Relaxed structures from a DFT study of Co on Ge's site at the 90° Shockley partial in Ge (Fd-3m)

They can include metastable forms and reference structures, such as a clean host or a free molecule. Learned potentials proposed many of the starting structures, and made any amorphous part.

The defect in the dipole's cell (CoGe575, charge -1, net moment 2 μB), relaxed in r2SCAN:
576
Lattice="19.6782 -19.7375 0.0104 21.9969 19.7375 -0.0297 0 0 16.0607" pbc="T T T"
Ge 20.498 -16.857 0.012
Ge 22.78 -16.018 0.012
Ge 15.716 -13.592 0.006
Ge 22.695 -13.558 0.009
Ge 18.037 -12.752 0.01
Ge 24.975 -12.689 0.007
Ge 11.008 -10.313 0.013
Ge 18.019 -10.282 0.007
Ge 24.956 -10.245 0.004
Ge 20.344 -9.455 0.006
Ge 20.385 -6.991 0.007
Ge 27.292 -6.977 -0.002
Ge 15.737 -6.166 0.001
Ge 22.713 -6.162 0.003
Ge 29.599 -6.169 0.021
Ge 8.616 -6.147 0.007
Ge 36.331 -3.815 -0.011
Ge 15.844 -3.695 0.002
Ge 22.831 -3.7 0.002
Ge 29.669 -3.717 0.033
Ge 3.829 -2.876 0.019
Ge 18.219 -2.883 0.001
Ge 25.167 -2.869 -0.007
Ge 18.537 -0.43 0.009
Ge 1.123 0.413 0.027
Ge 20.875 0.414 -0.011
Ge 35.474 2.774 -0.018
Ge 7.673 2.918 -0.005
Ge 21.16 2.867 0.001
Ge 14.36 3.017 0.016
Ge 30.619 3.566 -0.008
Ge 23.506 3.699 -0.001
Ge 37.784 3.674 -0.012
Ge 16.664 3.761 0.003
Ge 30.643 6.07 0.011
Ge 16.723 6.198 0.005
Ge 23.614 6.161 -0.002
Ge 32.988 6.915 -0.015
Ge 19.03 7.001 -0.002
Ge 25.955 6.973 -0.001
Ge 19.051 9.449 0.001
Ge 25.985 9.443 -0.004
Ge 12.16 9.461 -0.015
Ge 14.46 10.257 0.021
Ge 21.354 10.279 -0.008
Ge 28.318 10.26 0.006
Ge 21.317 12.737 -0.01
Ge 28.292 12.738 -0.007
Ge 16.726 13.494 -0.012
Ge 23.621 13.564 -0.013
Ge 23.523 16.024 -0.015
Ge 18.894 16.834 -0.02
Ge 31.962 -2.88 0.149
Ge 3.49 -0.413 0.08
Ge 7.951 0.449 0.071
Ge 14.433 12.69 0.051
Ge 13.93 0.639 0.275
Ge 32.596 -0.512 0.742
Ge 11.609 0.647 1.305
Ge 34.841 -0.646 1.8
Ge 11.044 2.999 1.841
Ge 12.203 -6.088 1.941
Ge 12.241 -3.582 1.874
Ge 24.361 0.407 1.941
Ge 8.717 7.071 1.937
Ge 17.028 -16.864 2.011
Ge 19.325 -16.023 2.019
Ge 19.227 -13.565 2.014
Ge 26.125 -13.525 1.998
Ge 14.496 -12.809 2.014
Ge 21.531 -12.736 2.013
Ge 14.502 -10.31 2.008
Ge 21.505 -10.277 2.01
Ge 28.382 -10.244 1.983
Ge 16.841 -9.471 2.017
Ge 30.696 -9.489 2.003
Ge 9.841 -9.444 2.022
Ge 23.809 -9.439 2.012
Ge 30.696 -7.069 2.01
Ge 16.883 -6.989 2.02
Ge 23.845 -6.986 2.011
Ge 9.848 -6.932 2.01
Ge 19.23 -6.173 2.016
Ge 26.155 -6.164 2.004
Ge 5.035 -3.687 2.031
Ge 19.343 -3.705 2.019
Ge 26.258 -3.71 2.007
Ge 35.246 -3.037 2.026
Ge 21.695 -2.876 2.007
Ge 28.569 -2.904 2.039
Ge 7.359 -2.827 2.042
Ge 14.687 -2.821 1.987
Ge 21.986 -0.421 1.991
Ge 28.838 -0.442 1.974
Ge 17.501 0.419 2.038
Ge 39.333 0.407 1.96
Ge 4.261 2.887 2.013
Ge 17.723 2.876 2.014
Ge 24.66 2.862 1.999
Ge 34.15 3.503 1.991
Ge 27.048 3.647 1.994
Ge 20.045 3.7 2.01
Ge 6.507 3.769 1.979
Ge 13.273 3.896 1.997
Ge 34.152 6.03 1.988
Ge 27.128 6.129 1.999
Ge 20.149 6.157 2.006
Ge 13.3 6.302 2.01
Ge 29.491 6.919 2.031
Ge 15.61 7.032 2.013
Ge 22.469 6.992 2.003
Ge 29.507 9.424 2.012
Ge 15.614 9.46 2.023
Ge 22.502 9.454 2.003
Ge 17.909 10.271 2.009
Ge 24.823 10.281 2
Ge 17.871 12.713 2.008
Ge 24.797 12.748 1.998
Ge 20.154 13.555 1.998
Ge 27.118 13.582 2
Ge 20.052 16.006 1.988
Ge 22.33 16.847 1.988
Ge 21.994 19.308 1.987
Ge 32.979 -6.262 2.094
Ge 32.966 -3.832 2.145
Ge 15.186 -0.388 2.084
Ge 4.667 0.435 2.086
Ge 31.683 2.754 2.095
Ge 7.083 -0.356 2.196
Ge 31.13 0.337 2.463
Ge 11.747 -0.359 3.61
Ge 11.137 -2.768 3.909
Ge 38.201 -0.439 3.948
Ge 27.682 0.38 3.947
Ge 35.809 0.354 3.855
Ge 9.886 3.854 3.862
Ge 9.873 6.278 3.921
Ge 20.504 -16.853 4.027
Ge 22.785 -16.012 4.03
Ge 15.725 -13.589 4.017
Ge 22.687 -13.561 4.022
Ge 18.046 -12.754 4.021
Ge 24.976 -12.728 4.016
Ge 11.009 -10.31 4.025
Ge 18.024 -10.287 4.02
Ge 24.943 -10.284 4.015
Ge 20.347 -9.462 4.019
Ge 27.236 -9.463 3.998
Ge 13.338 -9.435 4.007
Ge 20.386 -7 4.019
Ge 27.244 -7.035 4.01
Ge 13.357 -6.929 3.984
Ge 29.553 -6.3 4.013
Ge 22.706 -6.166 4.017
Ge 8.687 -6.057 4.029
Ge 15.721 -6.135 4.026
Ge 29.583 -3.894 4.027
Ge 15.8 -3.652 4.034
Ge 22.817 -3.709 4.014
Ge 8.674 -3.535 4.023
Ge 3.801 -2.885 4.028
Ge 18.197 -2.867 4.029
Ge 25.139 -2.882 4.009
Ge 3.466 -0.422 4.031
Ge 25.367 -0.425 3.992
Ge 1.133 0.421 4.002
Ge 20.885 0.413 4.033
Ge 28.166 2.816 4.038
Ge 35.484 2.821 3.974
Ge 14.296 2.906 3.982
Ge 21.168 2.868 4.015
Ge 7.62 3.017 4.014
Ge 16.61 3.706 4.017
Ge 23.514 3.698 4.004
Ge 37.805 3.68 3.985
Ge 16.701 6.16 4.018
Ge 23.623 6.166 4.006
Ge 32.998 6.917 4.006
Ge 19.012 6.976 4.012
Ge 25.966 6.984 4
Ge 12.162 7.072 4.015
Ge 19.042 9.426 4.011
Ge 12.157 9.491 4.021
Ge 26.003 9.463 4.003
Ge 14.47 10.246 4.037
Ge 21.343 10.268 4.01
Ge 28.341 10.3 4.008
Ge 21.309 12.726 4.006
Ge 28.34 12.795 4.002
Ge 16.731 13.509 4.03
Ge 23.61 13.555 4.003
Ge 23.505 16.013 3.996
Ge 18.911 16.843 4.002
Ge 36.352 -3.79 4.052
Ge 18.512 -0.414 4.085
Ge 14.043 0.443 4.065
Ge 30.609 3.579 4.135
Ge 30.641 6.082 4.076
Ge 14.454 12.669 4.066
Ge 31.813 -2.996 4.178
Ge 8.048 0.627 4.3
Ge 31.232 -0.653 4.749
Ge 10.36 0.638 5.341
Ge 28.919 -0.641 5.773
Ge 10.921 2.981 5.87
Ge 17.013 -16.866 6.032
Ge 19.316 -16.031 6.036
Ge 19.222 -13.571 6.034
Ge 26.121 -13.511 6.039
Ge 14.552 -12.748 6.026
Ge 21.526 -12.745 6.033
Ge 14.53 -10.268 6.013
Ge 21.495 -10.287 6.031
Ge 28.388 -10.258 6.001
Ge 16.863 -9.451 6.025
Ge 23.799 -9.459 6.023
Ge 30.688 -9.46 6.037
Ge 9.841 -9.446 6.034
Ge 16.899 -6.981 6.023
Ge 23.825 -7.011 6.026
Ge 30.686 -7.039 6.044
Ge 9.849 -6.94 6.033
Ge 19.241 -6.17 6.025
Ge 26.13 -6.204 6.019
Ge 12.199 -6.094 6.009
Ge 26.193 -3.768 6.023
Ge 5.016 -3.706 6.026
Ge 19.355 -3.708 6.025
Ge 12.229 -3.59 5.985
Ge 28.494 -3.022 6.01
Ge 21.704 -2.876 6.024
Ge 35.181 -2.928 6.027
Ge 7.32 -2.822 6.019
Ge 34.914 -0.457 5.955
Ge 21.995 -0.423 6.036
Ge 24.326 0.424 6.016
Ge 39.364 0.41 5.952
Ge 4.264 2.898 6.028
Ge 17.709 2.87 6.029
Ge 24.637 2.877 6.022
Ge 13.233 3.741 5.998
Ge 20.04 3.691 6.021
Ge 27.007 3.69 6.018
Ge 34.316 3.66 6.022
Ge 6.516 3.791 6.043
Ge 34.229 6.137 6.011
Ge 13.268 6.187 6.007
Ge 20.146 6.153 6.02
Ge 27.11 6.16 6.018
Ge 8.731 7.046 5.957
Ge 15.577 6.985 6.026
Ge 22.469 6.982 6.016
Ge 29.462 6.974 6.043
Ge 15.599 9.424 6.039
Ge 22.501 9.445 6.015
Ge 29.497 9.459 6.024
Ge 17.903 10.237 6.021
Ge 24.822 10.268 6.012
Ge 17.88 12.677 6.019
Ge 24.79 12.735 6.008
Ge 20.156 13.552 6.013
Ge 27.108 13.566 6.008
Ge 20.069 16.01 6.01
Ge 22.347 16.851 6.009
Ge 22.045 19.318 5.988
Ge 32.988 -6.271 6.082
Ge 32.963 -3.85 6.132
Ge 14.644 -2.818 6.068
Ge 6.798 -0.384 6.128
Ge 4.49 0.43 6.067
Ge 17.337 0.424 6.1
Ge 31.99 2.802 6.125
Ge 14.907 -0.35 6.205
Ge 32.638 0.39 6.417
Ge 10.23 -0.391 7.62
Ge 10.857 -2.804 7.916
Ge 27.939 0.354 7.86
Ge 36.039 0.373 7.939
Ge 9.889 3.841 7.912
Ge 20.497 -16.857 8.049
Ge 22.78 -16.02 8.045
Ge 15.731 -13.572 8.043
Ge 22.692 -13.561 8.041
Ge 18.05 -12.742 8.044
Ge 24.972 -12.693 8.039
Ge 11.011 -10.301 8.045
Ge 18.024 -10.274 8.04
Ge 24.951 -10.25 8.035
Ge 13.348 -9.459 8.024
Ge 20.347 -9.452 8.039
Ge 27.253 -9.431 8.01
Ge 13.384 -6.97 8.001
Ge 20.384 -6.989 8.04
Ge 27.279 -6.991 8.026
Ge 15.74 -6.162 8.033
Ge 22.709 -6.163 8.036
Ge 29.587 -6.189 8.049
Ge 8.616 -6.145 8.038
Ge 36.337 -3.804 8.005
Ge 8.533 -3.668 8.027
Ge 15.847 -3.692 8.035
Ge 22.82 -3.701 8.038
Ge 18.222 -2.882 8.036
Ge 25.152 -2.874 8.029
Ge 18.542 -0.429 8.047
Ge 25.525 -0.427 7.962
Ge 38.342 -0.439 7.988
Ge 20.881 0.413 8.032
Ge 28.208 2.822 7.983
Ge 35.518 2.813 8.037
Ge 7.671 2.918 8.025
Ge 21.157 2.867 8.033
Ge 14.359 3.017 8.047
Ge 30.62 3.603 8.048
Ge 23.501 3.699 8.031
Ge 37.821 3.698 8.028
Ge 16.663 3.761 8.034
Ge 30.645 6.101 8.03
Ge 16.723 6.198 8.036
Ge 23.611 6.162 8.029
Ge 9.866 6.264 7.966
Ge 33 6.931 8.018
Ge 12.164 7.038 8.009
Ge 19.03 6.998 8.029
Ge 25.951 6.977 8.029
Ge 19.053 9.444 8.032
Ge 25.983 9.446 8.025
Ge 12.162 9.46 8.018
Ge 14.465 10.246 8.048
Ge 21.354 10.279 8.024
Ge 28.315 10.268 8.034
Ge 21.319 12.737 8.022
Ge 28.291 12.744 8.022
Ge 16.73 13.499 8.012
Ge 23.622 13.565 8.02
Ge 23.526 16.025 8.02
Ge 18.904 16.831 8.012
Ge 29.626 -3.743 8.054
Ge 3.831 -2.876 8.052
Ge 3.49 -0.413 8.118
Ge 1.121 0.413 8.072
Ge 7.949 0.449 8.101
Ge 14.445 12.675 8.076
Ge 31.94 -2.994 8.175
Ge 13.931 0.638 8.306
Ge 32.513 -0.649 8.669
Ge 11.608 0.646 9.335
Ge 34.794 -0.641 9.769
Ge 12.241 -3.581 9.905
Ge 11.044 2.999 9.872
Ge 26.125 -13.525 10.03
Ge 14.498 -12.805 10.049
Ge 21.532 -12.735 10.047
Ge 14.503 -10.306 10.041
Ge 21.506 -10.277 10.043
Ge 28.382 -10.245 10.014
Ge 30.694 -9.488 10.035
Ge 23.81 -9.437 10.044
Ge 30.692 -7.068 10.043
Ge 23.847 -6.985 10.043
Ge 9.848 -6.931 10.042
Ge 26.158 -6.162 10.035
Ge 12.203 -6.087 9.973
Ge 26.26 -3.708 10.038
Ge 35.236 -3.032 10.029
Ge 21.699 -2.875 10.047
Ge 14.687 -2.82 10.019
Ge 22.004 -0.421 10.037
Ge 28.818 -0.439 9.987
Ge 24.388 0.406 9.996
Ge 39.334 0.405 10.038
Ge 4.262 2.887 10.046
Ge 17.723 2.878 10.046
Ge 24.663 2.863 10.024
Ge 34.162 3.515 10.036
Ge 27.049 3.649 10.018
Ge 20.045 3.7 10.043
Ge 6.507 3.769 10.011
Ge 13.273 3.896 10.028
Ge 34.155 6.039 10.024
Ge 27.128 6.131 10.023
Ge 20.149 6.157 10.038
Ge 13.3 6.302 10.041
Ge 15.61 7.032 10.045
Ge 22.469 6.992 10.035
Ge 8.717 7.07 9.969
Ge 29.505 9.433 10.036
Ge 22.502 9.454 10.034
Ge 17.909 10.271 10.037
Ge 24.824 10.28 10.032
Ge 17.871 12.712 10.035
Ge 24.798 12.747 10.03
Ge 20.154 13.553 10.031
Ge 27.118 13.582 10.032
Ge 20.052 16.005 10.024
Ge 22.33 16.847 10.024
Ge 21.996 19.307 10.042
Ge 17.029 -16.866 10.06
Ge 19.326 -16.023 10.058
Ge 19.227 -13.565 10.051
Ge 16.842 -9.469 10.051
Ge 9.841 -9.442 10.055
Ge 16.884 -6.988 10.054
Ge 32.987 -6.297 10.119
Ge 19.231 -6.172 10.05
Ge 5.036 -3.687 10.065
Ge 19.346 -3.704 10.056
Ge 28.574 -2.9 10.071
Ge 7.359 -2.827 10.074
Ge 15.186 -0.388 10.117
Ge 4.67 0.435 10.12
Ge 17.502 0.42 10.072
Ge 31.689 2.797 10.125
Ge 29.487 6.933 10.056
Ge 15.614 9.459 10.056
Ge 32.979 -3.881 10.174
Ge 7.085 -0.356 10.228
Ge 31.11 0.384 10.336
Ge 11.746 -0.359 11.64
Ge 11.136 -2.768 11.94
Ge 35.659 0.291 11.94
Ge 9.887 3.854 11.893
Ge 24.981 -12.72 12.048
Ge 24.951 -10.273 12.046
Ge 13.334 -9.439 12.039
Ge 27.245 -9.446 12.03
Ge 27.263 -7.012 12.041
Ge 13.356 -6.932 12.016
Ge 29.573 -6.26 12.046
Ge 22.831 -3.705 12.05
Ge 25.16 -2.875 12.047
Ge 25.439 -0.423 12.041
Ge 38.117 -0.449 11.99
Ge 1.142 0.422 12.043
Ge 27.782 0.387 12.026
Ge 35.442 2.776 12.035
Ge 14.296 2.906 12.012
Ge 21.172 2.868 12.046
Ge 7.621 3.016 12.045
Ge 16.609 3.708 12.049
Ge 23.52 3.697 12.035
Ge 37.77 3.654 12.023
Ge 23.626 6.165 12.036
Ge 9.873 6.278 11.952
Ge 32.99 6.909 12.042
Ge 19.012 6.979 12.043
Ge 25.97 6.98 12.031
Ge 12.161 7.072 12.045
Ge 19.04 9.429 12.041
Ge 26.004 9.46 12.033
Ge 21.343 10.267 12.041
Ge 28.343 10.295 12.041
Ge 21.308 12.725 12.038
Ge 28.34 12.792 12.034
Ge 23.61 13.553 12.035
Ge 23.504 16.01 12.03
Ge 18.899 16.845 12.031
Ge 20.508 -16.852 12.063
Ge 22.787 -16.009 12.063
Ge 15.708 -13.61 12.054
Ge 22.692 -13.556 12.054
Ge 18.032 -12.765 12.055
Ge 11.007 -10.316 12.057
Ge 18.02 -10.295 12.053
Ge 20.344 -9.465 12.051
Ge 20.389 -7.001 12.051
Ge 22.713 -6.163 12.051
Ge 8.687 -6.059 12.06
Ge 15.719 -6.137 12.058
Ge 29.63 -3.84 12.06
Ge 36.34 -3.793 12.066
Ge 15.799 -3.654 12.066
Ge 8.675 -3.536 12.054
Ge 3.8 -2.887 12.061
Ge 18.195 -2.867 12.062
Ge 3.471 -0.423 12.067
Ge 18.515 -0.413 12.119
Ge 14.041 0.444 12.095
Ge 20.89 0.413 12.069
Ge 28.178 2.836 12.055
Ge 30.633 6.087 12.089
Ge 16.701 6.162 12.051
Ge 12.155 9.491 12.052
Ge 14.468 10.245 12.072
Ge 14.45 12.667 12.108
Ge 16.725 13.508 12.051
Ge 31.876 -2.951 12.173
Ge 30.597 3.595 12.183
Ge 8.052 0.627 12.331
Ge 31.571 -0.508 12.589
Ge 10.362 0.639 13.373
Ge 29.15 -0.566 13.841
Ge 10.923 2.981 13.901
Ge 14.512 -10.298 14.043
Ge 28.387 -10.256 14.032
Ge 12.197 -6.097 14.04
Ge 12.228 -3.592 14.015
Ge 28.572 -2.944 14.05
Ge 7.32 -2.824 14.049
Ge 34.608 -0.566 14.006
Ge 24.352 0.42 14.048
Ge 39.334 0.398 13.97
Ge 13.233 3.741 14.029
Ge 27.015 3.684 14.05
Ge 34.184 6.06 14.043
Ge 13.268 6.187 14.037
Ge 8.732 7.048 13.987
Ge 22.471 6.981 14.046
Ge 22.502 9.444 14.046
Ge 24.824 10.265 14.043
Ge 17.872 12.682 14.047
Ge 24.792 12.732 14.039
Ge 20.15 13.551 14.043
Ge 27.11 13.561 14.04
Ge 20.056 16.008 14.039
Ge 22.337 16.849 14.037
Ge 22.027 19.315 14.012
Ge 17.001 -16.876 14.061
Ge 19.306 -16.035 14.066
Ge 19.219 -13.573 14.064
Ge 26.123 -13.51 14.069
Ge 14.511 -12.789 14.057
Ge 21.526 -12.741 14.063
Ge 21.502 -10.282 14.061
Ge 9.839 -9.452 14.066
Ge 16.849 -9.468 14.056
Ge 30.685 -9.458 14.066
Ge 23.808 -9.445 14.053
Ge 16.892 -6.993 14.053
Ge 23.847 -6.992 14.057
Ge 30.682 -7.037 14.076
Ge 9.848 -6.945 14.063
Ge 32.972 -6.257 14.117
Ge 19.237 -6.176 14.055
Ge 26.158 -6.171 14.05
Ge 5.017 -3.71 14.057
Ge 19.356 -3.712 14.055
Ge 26.255 -3.725 14.053
Ge 35.19 -2.961 14.059
Ge 21.707 -2.876 14.054
Ge 14.641 -2.819 14.098
Ge 22.012 -0.424 14.065
Ge 4.499 0.431 14.098
Ge 17.331 0.425 14.127
Ge 31.846 2.562 14.113
Ge 4.268 2.899 14.058
Ge 17.71 2.87 14.059
Ge 24.645 2.875 14.052
Ge 34.188 3.552 14.055
Ge 20.042 3.694 14.05
Ge 6.518 3.793 14.073
Ge 20.147 6.155 14.05
Ge 27.113 6.154 14.05
Ge 15.576 6.987 14.059
Ge 29.469 6.959 14.078
Ge 15.596 9.427 14.075
Ge 29.498 9.447 14.057
Ge 17.899 10.241 14.05
Ge 32.953 -3.834 14.171
Ge 6.804 -0.385 14.159
Ge 14.903 -0.35 14.234
Co 32.415 0.294 14.585
Ge 10.231 -0.392 15.652
Ge 10.857 -2.805 15.946
Ge 35.93 0.326 15.912
Ge 27.991 0.36 15.894
Ge 9.89 3.842 15.942
Ge 27.258 -9.421 16.04
Ge 13.382 -6.975 16.03
Ge 25.557 -0.426 15.995
Ge 38.277 -0.443 15.985
Ge 28.21 2.828 16.028
Ge 9.866 6.264 15.996
Ge 12.165 7.039 16.039
Ge 13.343 -9.467 16.052
Ge 8.533 -3.669 16.058
